Relaxed crystal structures

AgCd (Pmma), relaxed in r2SCAN:
{"group": "Pmma", "cell": {"a": 4.817, "b": 3.16, "c": 4.922}, "sites": [["Ag", "2f", 0.25, 0.5, 0.8054], ["Cd", "2e", 0.25, 0, 0.2996]]}

AgCd (Fd-3m), relaxed in r2SCAN:
{"group": "Fd-3m", "origin": 2, "cell": {"a": 8.441}, "sites": [["Ag", "16c", 0, 0, 0], ["Cd", "16d", 0.5, 0.5, 0.5]]}

AgCd (P31m), relaxed in r2SCAN:
{"group": "P31m", "cell": {"a": 8.186, "c": 5.81}, "sites": [["Ag", "1a", 0, 0, 0.055], ["Cd", "1a", 0, 0, 0.5489], ["Ag", "2b", "1/3", "2/3", 0.9651], ["Cd", "2b", "1/3", "2/3", 0.4688], ["Ag", "3c", 0.3196, 0, 0.3411], ["Cd", "3c", 0.3213, 0, 0.8401], ["Ag", "3c", 0.6527, 0, 0.6581], ["Cd", "3c", 0.6546, 0, 0.1586]]}

AgCd (R3), relaxed in r2SCAN:
{"group": "R3", "cell": {"a": 10.268, "c": 12.547}, "sites": [["Cd", "3a", 0, 0, 0.064], ["Ag", "3a", 0, 0, 0.7009], ["Ag", "9b", 0.7956, 0.0913, 0.6572], ["Ag", "9b", 0.3722, 0.2431, 0.4437], ["Cd", "9b", 0.8588, 0.8025, 0.2674], ["Ag", "9b", 0.6667, 0.7606, 0.7172], ["Cd", "9b", 0.3321, 0.488, 0.5461], ["Cd", "9b", 0.1402, 0.9453, 0.5034]]}

AgCd (R-3), relaxed in r2SCAN:
{"group": "R-3", "cell": {"a": 11.012, "c": 6.841}, "sites": [["Ag", "18f", 0.1621, 0.1411, 0.3297], ["Cd", "18f", 0.0449, 0.2653, 0.0916]]}

AgCd (I4/mcm), relaxed in r2SCAN:
{"group": "I4/mcm", "cell": {"a": 10.719, "c": 5.377}, "sites": [["Ag", "4a", 0, 0, 0.25], ["Ag", "4b", 0, 0.5, 0.25], ["Ag", "8h", 0.1737, 0.6737, 0], ["Cd", "16k", 0.0714, 0.2339, 0]]}

AgCd (P-62m), relaxed in r2SCAN:
{"group": "P-62m", "cell": {"a": 8.144, "c": 5.907}, "sites": [["Ag", "3f", 0.3605, 0, 0], ["Ag", "6i", 0.6926, 0, 0.2478], ["Cd", "1a", 0, 0, 0], ["Cd", "1b", 0, 0, 0.5], ["Cd", "3g", 0.3575, 0, 0.5], ["Cd", "4h", "1/3", "2/3", 0.2437]]}

Ag2Cd (P-62m), no spin, relaxed in r2SCAN:
{"group": "P-62m", "cell": {"a": 8.032, "c": 2.953}, "sites": [["Ag", "3f", 0.3607, 0, 0], ["Ag", "3g", 0.6933, 0, 0.5], ["Cd", "1a", 0, 0, 0], ["Cd", "2d", "1/3", "2/3", 0.5]]}

AgCd (Immm), relaxed in r2SCAN:
{"group": "Immm", "cell": {"a": 2.933, "b": 5.597, "c": 9.479}, "sites": [["Ag", "4g", 0, 0.2487, 0], ["Cd", "4i", 0, 0, 0.27]]}

AgCd (P213), no spin, relaxed in r2SCAN:
{"group": "P2_13", "cell": {"a": 5.364}, "sites": [["Ag", "4a", 0.1495, 0.1495, 0.1495], ["Cd", "4a", 0.8472, 0.8472, 0.8472]]}

AgCd (Fd-3m), relaxed in r2SCAN:
{"group": "Fd-3m", "origin": 2, "cell": {"a": 6.7}, "sites": [["Ag", "8a", 0.125, 0.125, 0.125], ["Cd", "8b", 0.375, 0.375, 0.375]]}
